Relaxed crystal structures

Li14Al2Si3 (R3m), relaxed in PBE:
{"group": "R3m", "cell": {"a": 4.418, "c": 51.435}, "sites": [["Al", "3a", 0, 0, 0], ["Li", "3a", 0, 0, 0.0554], ["Li", "3a", 0, 0, 0.1041], ["Li", "3a", 0, 0, 0.1618], ["Li", "3a", 0, 0, 0.2106], ["Li", "3a", 0, 0, 0.2595], ["Li", "3a", 0, 0, 0.3193], ["Li", "3a", 0, 0, 0.3727], ["Si", "3a", 0, 0, 0.4245], ["Li", "3a", 0, 0, 0.4775], ["Li", "3a", 0, 0, 0.5272], ["Si", "3a", 0, 0, 0.5804], ["Li", "3a", 0, 0, 0.6308], ["Al", "3a", 0, 0, 0.6837], ["Li", "3a", 0, 0, 0.74], ["Li", "3a", 0, 0, 0.7883], ["Si", "3a", 0, 0, 0.8398], ["Li", "3a", 0, 0, 0.8918], ["Li", "3a", 0, 0, 0.9405]]}

Li14Mg2Si3 (R3m), relaxed in PBE:
{"group": "R3m", "cell": {"a": 4.502, "c": 53.06}, "sites": [["Mg", "3a", 0, 0, 0], ["Li", "3a", 0, 0, 0.0627], ["Li", "3a", 0, 0, 0.1095], ["Li", "3a", 0, 0, 0.1655], ["Li", "3a", 0, 0, 0.2131], ["Li", "3a", 0, 0, 0.2606], ["Li", "3a", 0, 0, 0.3177], ["Li", "3a", 0, 0, 0.3796], ["Si", "3a", 0, 0, 0.4291], ["Li", "3a", 0, 0, 0.4809], ["Li", "3a", 0, 0, 0.5295], ["Si", "3a", 0, 0, 0.5811], ["Li", "3a", 0, 0, 0.6299], ["Mg", "3a", 0, 0, 0.69], ["Li", "3a", 0, 0, 0.7468], ["Li", "3a", 0, 0, 0.7933], ["Si", "3a", 0, 0, 0.8425], ["Li", "3a", 0, 0, 0.8929], ["Li", "3a", 0, 0, 0.9401]]}

Li4MgSi (P6/mmm), relaxed in PBE:
{"group": "P6/mmm", "cell": {"a": 4.461, "c": 5.567}, "sites": [["Li", "4h", "1/3", "2/3", 0.2846], ["Mg", "1a", 0, 0, 0], ["Si", "1b", 0, 0, 0.5]]}

Li13Mg2Si3 (P6/mmm), relaxed in PBE:
{"group": "P6/mmm", "cell": {"a": 4.448, "c": 16.586}, "sites": [["Li", "1a", 0, 0, 0], ["Si", "2e", 0, 0, 0.1644], ["Mg", "2e", 0, 0, 0.3318], ["Si", "1b", 0, 0, 0.5], ["Li", "4h", "1/3", "2/3", 0.0931], ["Li", "4h", "1/3", "2/3", 0.2376], ["Li", "4h", "1/3", "2/3", 0.4278]]}
